Relaxed structures: Pm-3m AuZn(100) on P63/mmc Ru(0001)

9 cells of AuZn(100) on 14 of Ru(0001), with [010] along [01-10]; the film is strained by +4.0% and −4.3% in the plane and +0.8% along its normal. The learned potential PET-MAD placed the film on the substrate, for up to three pairs of terminations. DFT then relaxed up to 6 Å on each side of the interface, with the rest of the substrate held and the rest of the film rigid, and the same atoms of each slab alone.

The interface (36 Au, 84 Ru and 36 Zn atoms), relaxed in r2SCAN+rVV10:
156
Lattice="-8.0975 -4.6751 0 2.6992 -9.3502 0 0 0 38.4" pbc="T T F"
Ru -5.398 -12.468 7.374
Ru -4.048 -10.131 7.374
Ru -1.349 -10.131 7.374
Ru -5.398 -7.793 7.374
Ru -2.698 -7.793 7.374
Ru 0.001 -7.793 7.374
Ru -6.747 -5.455 7.374
Ru -4.048 -5.455 7.374
Ru -1.349 -5.455 7.374
Ru 1.35 -5.455 7.374
Ru -5.398 -3.118 7.374
Ru -2.698 -3.118 7.374
Ru 0.001 -3.118 7.374
Ru -1.349 -0.78 7.374
Ru -5.398 -10.908 9.426
Ru -2.699 -10.908 9.426
Ru -6.748 -8.571 9.426
Ru -4.049 -8.571 9.426
Ru -1.349 -8.571 9.426
Ru 1.35 -8.571 9.426
Ru -5.398 -6.233 9.426
Ru -2.699 -6.233 9.426
Ru 0 -6.233 9.426
Ru -6.748 -3.896 9.426
Ru -4.049 -3.896 9.426
Ru -1.349 -3.896 9.426
Ru -2.699 -1.558 9.426
Ru 0 -1.558 9.426
Ru -5.399 -12.468 11.578
Ru -4.049 -10.13 11.578
Ru -1.35 -10.13 11.578
Ru -5.399 -7.793 11.578
Ru -2.7 -7.793 11.578
Ru -0.001 -7.793 11.578
Ru -6.749 -5.455 11.578
Ru -4.049 -5.455 11.578
Ru -1.35 -5.455 11.578
Ru 1.349 -5.455 11.578
Ru -5.399 -3.118 11.578
Ru -2.7 -3.118 11.578
Ru -0.001 -3.118 11.578
Ru -1.35 -0.78 11.578
Ru -5.389 -10.913 13.729
Ru -2.688 -10.91 13.729
Ru -6.739 -8.57 13.738
Ru -4.037 -8.566 13.726
Ru -1.344 -8.568 13.727
Ru 1.362 -8.571 13.727
Ru -5.386 -6.23 13.73
Ru -2.692 -6.228 13.728
Ru 0.012 -6.231 13.729
Ru -6.736 -3.895 13.735
Ru -4.036 -3.898 13.733
Ru -1.335 -3.893 13.733
Ru -2.687 -1.561 13.725
Ru 0.013 -1.557 13.732
Ru -4.039 -10.132 15.838
Ru -1.34 -10.136 15.85
Ru 0.014 -7.797 15.828
Ru -1.334 -5.457 15.846
Ru -2.689 -3.121 15.846
Ru -1.337 -0.783 15.84
Ru -5.39 -12.48 15.863
Ru -5.383 -7.798 15.852
Ru -2.694 -7.799 15.859
Ru -6.734 -5.466 15.861
Ru -4.047 -5.461 15.861
Ru 1.364 -5.46 15.861
Ru -5.393 -3.121 15.852
Ru 0.014 -3.112 15.867
Ru -5.359 -10.919 17.908
Ru -2.695 -10.894 17.888
Ru -6.693 -8.581 17.927
Ru -4.06 -8.602 17.909
Ru -1.329 -8.572 17.907
Ru 1.334 -8.598 17.91
Ru -5.414 -6.259 17.939
Ru 0.012 -6.251 17.897
Ru -2.682 -6.235 17.915
Ru -6.735 -3.912 17.935
Ru -4.035 -3.896 17.909
Ru -1.335 -3.905 17.911
Ru -2.68 -1.558 17.912
Ru 0.02 -1.531 17.924
Zn -2.77 -12.37 20.041
Zn -1.436 -10.117 20.041
Zn -2.717 -7.78 20.03
Zn -4.053 -5.483 20.05
Zn -2.7 -3.159 20.046
Zn 0.113 -3.048 20.04
Zn -5.372 -12.512 20.068
Zn 1.509 -5.516 20.051
Zn -1.28 -5.434 20.056
Au -0.09 -7.778 20.316
Au -1.409 -0.888 20.387
Au -5.271 -8.004 20.454
Au -6.615 -5.369 20.499
Au -2.907 -9.319 22.099
Au -1.446 -11.684 22.18
Au -2.722 -4.754 22.207
Au 0.198 -4.552 22.18
Au 1.708 -6.958 22.296
Zn 2.589 -9.376 22.576
Zn -0.168 -9.305 22.623
Zn -3.908 -7.016 22.616
Zn -1.179 -6.832 22.618
Zn -1.406 -2.475 22.595
Zn -6.728 -6.913 22.666
Zn -5.291 -4.687 22.879
Zn -5.404 -9.203 23.078
Zn -3.926 -11.611 23.181
Au -1.691 -1.117 24.749
Au -5.253 -6.912 24.831
Au 0.037 -3.705 24.814
Au -6.189 -11.03 24.934
Au -3.382 -9.516 24.866
Au -0.711 -7.984 24.851
Au -2.459 -5.439 24.858
Au -7.039 -4.326 24.853
Au -4.284 -2.809 24.882
Zn -3.884 -11.59 26.357
Zn -1.185 -10.032 26.357
Zn -5.684 -8.993 26.357
Zn 1.514 -8.473 26.357
Zn -2.985 -7.434 26.357
Zn -7.483 -6.395 26.357
Zn -0.286 -5.876 26.357
Zn -4.784 -4.837 26.357
Zn -2.085 -3.279 26.357
Au -6.127 -11.074 27.919
Au -3.428 -9.516 27.919
Au -0.729 -7.957 27.919
Au -5.227 -6.919 27.919
Au -2.528 -5.36 27.919
Au -7.027 -4.321 27.919
Au 0.171 -3.802 27.919
Au -4.328 -2.763 27.919
Au -1.628 -1.205 27.919
Zn -3.885 -11.596 29.584
Zn -1.186 -10.037 29.584
Zn -5.685 -8.998 29.584
Zn 1.513 -8.479 29.584
Zn -2.986 -7.44 29.584
Zn -7.484 -6.401 29.584
Zn -0.286 -5.882 29.584
Zn -4.785 -4.843 29.584
Zn -2.086 -3.284 29.584
Au -6.138 -11.078 31.023
Au -3.439 -9.52 31.023
Au -0.739 -7.961 31.023
Au -5.238 -6.923 31.023
Au -2.539 -5.364 31.023
Au -7.037 -4.325 31.023
Au 0.16 -3.806 31.023
Au -4.338 -2.767 31.023
Au -1.639 -1.208 31.023

The strained slab of Pm-3m AuZn(100) alone (36 Au and 36 Zn atoms), relaxed in r2SCAN+rVV10:
72
Lattice="-8.0975 -4.6751 0 2.6992 -9.3502 0 0 0 25.6" pbc="T T F"
Zn -1.542 -5.391 6.892
Au -0.398 -7.606 7.249
Zn 1.077 -5.488 7.319
Zn -0.039 -3.219 7.278
Zn -2.568 -3.274 7.452
Zn -2.944 -7.621 7.828
Zn 1.739 -8.79 7.903
Zn -4.527 -5.454 7.924
Au -7.011 -5.701 8.024
Au -5.515 -8.09 8.093
Zn -0.942 -9.883 8.162
Zn -3.896 -12.562 8.268
Au -3.392 -9.833 9.092
Au -1.434 -1.638 9.205
Au -4.276 -2.903 9.271
Au -5.905 -11.306 9.357
Au -2.486 -5.532 9.502
Au 0.136 -4.352 9.705
Zn -0.35 -6.988 9.972
Zn -7.207 -6.595 10.616
Zn -5.485 -9.055 10.673
Zn -4.875 -5.035 10.725
Zn 1.623 -8.767 10.766
Zn -2.928 -7.758 10.754
Zn -3.772 -11.837 10.888
Zn -1.116 -10.156 10.854
Zn -2.055 -3.452 10.98
Au -0.633 -8.078 12.338
Au -5.155 -7.098 12.326
Au -7.004 -4.574 12.347
Au -6.098 -11.232 12.366
Au -3.44 -9.699 12.428
Au -4.293 -2.962 12.409
Au -1.541 -1.371 12.428
Au -2.479 -5.606 12.452
Au 0.273 -3.998 12.471
Zn -3.815 -11.79 13.976
Zn -1.116 -10.232 13.976
Zn -5.615 -9.193 13.976
Zn 1.583 -8.673 13.976
Zn -2.916 -7.634 13.976
Zn -7.414 -6.596 13.976
Zn -0.217 -6.076 13.976
Zn -4.715 -5.037 13.976
Zn -2.016 -3.479 13.976
Au -6.058 -11.274 15.538
Au -3.359 -9.716 15.538
Au -0.66 -8.158 15.538
Au -5.158 -7.119 15.538
Au -2.459 -5.56 15.538
Au -6.958 -4.522 15.538
Au 0.24 -4.002 15.538
Au -4.259 -2.963 15.538
Au -1.559 -1.405 15.538
Zn -3.816 -11.796 17.202
Zn -1.117 -10.238 17.202
Zn -5.616 -9.199 17.202
Zn 1.582 -8.679 17.202
Zn -2.917 -7.64 17.202
Zn -7.415 -6.601 17.202
Zn -0.217 -6.082 17.202
Zn -4.716 -5.043 17.202
Zn -2.017 -3.485 17.202
Au -6.069 -11.278 18.641
Au -3.37 -9.72 18.641
Au -0.67 -8.162 18.641
Au -5.169 -7.123 18.641
Au -2.47 -5.564 18.641
Au -6.968 -4.525 18.641
Au 0.229 -4.006 18.641
Au -4.269 -2.967 18.641
Au -1.57 -1.409 18.641

The interface (36 Au, 84 Ru and 36 Zn atoms), relaxed in r2SCAN+rVV10:
156
Lattice="-8.0975 -4.6751 0 2.6992 -9.3502 0 0 0 38.4" pbc="T T F"
Ru -5.398 -12.468 7.359
Ru -4.048 -10.131 7.359
Ru -1.349 -10.131 7.359
Ru -5.398 -7.793 7.359
Ru -2.698 -7.793 7.359
Ru 0.001 -7.793 7.359
Ru -6.747 -5.455 7.359
Ru -4.048 -5.455 7.359
Ru -1.349 -5.455 7.359
Ru 1.35 -5.455 7.359
Ru -5.398 -3.118 7.359
Ru -2.698 -3.118 7.359
Ru 0.001 -3.118 7.359
Ru -1.349 -0.78 7.359
Ru -5.398 -10.908 9.411
Ru -2.699 -10.908 9.411
Ru -6.748 -8.571 9.411
Ru -4.049 -8.571 9.411
Ru -1.349 -8.571 9.411
Ru 1.35 -8.571 9.411
Ru -5.398 -6.233 9.411
Ru -2.699 -6.233 9.411
Ru 0 -6.233 9.411
Ru -6.748 -3.896 9.411
Ru -4.049 -3.896 9.411
Ru -1.349 -3.896 9.411
Ru -2.699 -1.558 9.411
Ru 0 -1.558 9.411
Ru -5.399 -12.468 11.562
Ru -4.049 -10.13 11.562
Ru -1.35 -10.13 11.562
Ru -5.399 -7.793 11.562
Ru -2.7 -7.793 11.562
Ru -0.001 -7.793 11.562
Ru -6.749 -5.455 11.562
Ru -4.049 -5.455 11.562
Ru -1.35 -5.455 11.562
Ru 1.349 -5.455 11.562
Ru -5.399 -3.118 11.562
Ru -2.7 -3.118 11.562
Ru -0.001 -3.118 11.562
Ru -1.35 -0.78 11.562
Ru -5.391 -10.903 13.705
Ru -2.687 -10.905 13.721
Ru -6.745 -8.569 13.708
Ru -4.039 -8.566 13.718
Ru -1.34 -8.571 13.723
Ru 1.341 -8.575 13.712
Ru -5.393 -6.228 13.712
Ru -2.688 -6.233 13.722
Ru -0.007 -6.239 13.717
Ru -6.74 -3.891 13.708
Ru -4.039 -3.894 13.72
Ru -1.349 -3.899 13.72
Ru -2.696 -1.56 13.723
Ru 0 -1.56 13.711
Ru -5.411 -12.471 15.798
Ru -4.04 -10.128 15.829
Ru -5.395 -7.788 15.82
Ru -6.754 -5.453 15.818
Ru -4.055 -5.465 15.842
Ru 1.341 -5.464 15.812
Ru -5.395 -3.124 15.838
Ru 0.007 -3.12 15.835
Ru -1.338 -0.782 15.843
Ru -1.352 -10.131 15.873
Ru -2.699 -7.802 15.861
Ru 0.001 -7.793 15.866
Ru -1.351 -5.449 15.864
Ru -2.702 -3.12 15.862
Ru -4.069 -13.239 17.829
Ru -5.398 -10.92 17.804
Ru -6.726 -8.597 17.832
Ru -2.69 -10.903 17.917
Ru -4.048 -8.557 17.894
Ru -1.362 -8.578 17.926
Ru 1.376 -8.586 17.896
Ru -5.407 -6.218 17.883
Ru -2.732 -6.239 17.889
Ru 0.013 -6.22 17.921
Ru -4.074 -3.896 17.904
Ru -1.326 -3.883 17.911
Ru -2.685 -1.562 17.892
Ru 0.027 -1.581 17.888
Au 0.173 -7.78 20.235
Au -1.674 -5.335 20.23
Au -3.793 -2.49 20.24
Au -1.17 -0.996 20.248
Au -2.916 -9.398 20.256
Au -4.273 -6.865 20.265
Au -5.959 -4.453 20.251
Au 0.533 -3.428 20.262
Au -5.456 -10.884 20.368
Zn -5.545 -13.129 21.648
Zn -3.272 -11.551 21.68
Zn -0.666 -9.765 21.735
Zn -5.315 -8.708 21.723
Zn -2.078 -7.405 21.748
Zn 0.468 -5.648 21.734
Zn -3.821 -4.714 21.72
Zn -1.635 -3.124 21.719
Zn -6.795 -6.256 21.811
Au -5.432 -10.941 23.293
Au -2.954 -9.383 23.255
Au 0.178 -7.809 23.275
Au -4.406 -6.785 23.285
Au -1.738 -5.291 23.327
Au -6.13 -4.254 23.327
Au 0.627 -3.564 23.343
Au -3.749 -2.534 23.297
Au -1.063 -1.022 23.262
Zn -2.207 -7.363 24.849
Zn -3.225 -11.445 24.892
Zn -0.569 -9.831 24.851
Zn -5.092 -8.815 24.858
Zn 2.315 -8.371 24.865
Zn -6.785 -6.249 24.883
Zn 0.457 -5.737 24.894
Zn -3.987 -4.709 24.881
Zn -1.51 -3.101 24.878
Au -5.438 -10.927 26.458
Au -2.738 -9.369 26.458
Au -0.039 -7.811 26.458
Au -4.538 -6.772 26.458
Au -1.839 -5.213 26.458
Au -6.337 -4.174 26.458
Au 0.861 -3.655 26.458
Au -3.638 -2.616 26.458
Au -0.939 -1.058 26.458
Zn -3.185 -11.448 28.017
Zn -0.485 -9.889 28.017
Zn -4.984 -8.85 28.017
Zn 2.214 -8.331 28.017
Zn -2.285 -7.292 28.017
Zn -6.783 -6.253 28.017
Zn 0.414 -5.734 28.017
Zn -4.084 -4.695 28.017
Zn -1.385 -3.136 28.017
Au -5.44 -10.928 29.639
Au -2.741 -9.37 29.639
Au -0.042 -7.812 29.639
Au -4.54 -6.773 29.639
Au -1.841 -5.214 29.639
Au -6.34 -4.175 29.639
Au 0.858 -3.656 29.639
Au -3.641 -2.617 29.639
Au -0.942 -1.059 29.639
Zn -3.194 -11.446 31.057
Zn -0.495 -9.888 31.057
Zn -4.993 -8.849 31.057
Zn 2.204 -8.329 31.057
Zn -2.294 -7.291 31.057
Zn -6.793 -6.252 31.057
Zn 0.405 -5.732 31.057
Zn -4.094 -4.693 31.057
Zn -1.394 -3.135 31.057

The strained slab of Pm-3m AuZn(100) alone (36 Au and 36 Zn atoms), relaxed in r2SCAN+rVV10:
72
Lattice="-8.0975 -4.6751 0 2.6992 -9.3502 0 0 0 24" pbc="T T F"
Au -5.603 -10.756 6.616
Au -3.223 -9.248 6.635
Au -1.872 -5.168 6.613
Au -5.86 -4.356 6.552
Au 0.509 -3.62 6.631
Au -3.538 -2.782 6.576
Au 0.356 -7.905 6.709
Au -4.327 -6.691 6.679
Au -1.171 -1.177 6.714
Zn -5.437 -13.121 7.746
Zn -0.863 -9.864 7.787
Zn -3.212 -11.482 7.86
Zn -2.023 -7.371 7.929
Zn -6.814 -6.263 7.986
Zn -5.336 -8.651 8.073
Zn 0.33 -5.734 8.113
Zn -3.949 -4.721 8.32
Zn -1.513 -3.161 8.305
Au -5.416 -10.981 9.6
Au -2.819 -9.374 9.675
Au 0.017 -7.91 9.696
Au -6.334 -4.174 9.705
Au -3.795 -2.465 9.684
Au -0.896 -0.978 9.723
Au -4.469 -6.832 9.799
Au -1.762 -5.346 9.8
Au 0.759 -3.61 9.8
Zn -5.033 -8.913 11.239
Zn 0.503 -5.793 11.243
Zn -4.074 -4.662 11.233
Zn -1.507 -3.103 11.222
Zn -3.251 -11.435 11.281
Zn -0.471 -9.892 11.285
Zn 2.222 -8.304 11.273
Zn -2.247 -7.377 11.292
Zn -6.757 -6.239 11.277
Au -5.434 -10.939 12.862
Au -2.735 -9.381 12.862
Au -0.036 -7.822 12.862
Au -4.534 -6.783 12.862
Au -1.835 -5.225 12.862
Au -6.334 -4.186 12.862
Au 0.864 -3.667 12.862
Au -3.635 -2.628 12.862
Au -0.936 -1.069 12.862
Zn -3.181 -11.459 14.421
Zn -0.482 -9.901 14.421
Zn -4.981 -8.862 14.421
Zn 2.217 -8.343 14.421
Zn -2.281 -7.304 14.421
Zn -6.78 -6.265 14.421
Zn 0.418 -5.745 14.421
Zn -4.081 -4.707 14.421
Zn -1.382 -3.148 14.421
Au -5.437 -10.94 16.044
Au -2.737 -9.382 16.044
Au -0.038 -7.823 16.044
Au -4.537 -6.784 16.044
Au -1.838 -5.226 16.044
Au -6.336 -4.187 16.044
Au 0.861 -3.668 16.044
Au -3.637 -2.629 16.044
Au -0.938 -1.07 16.044
Zn -3.19 -11.458 17.462
Zn -0.491 -9.9 17.462
Zn -4.99 -8.861 17.462
Zn 2.208 -8.341 17.462
Zn -2.291 -7.302 17.462
Zn -6.789 -6.263 17.462
Zn 0.408 -5.744 17.462
Zn -4.09 -4.705 17.462
Zn -1.391 -3.147 17.462
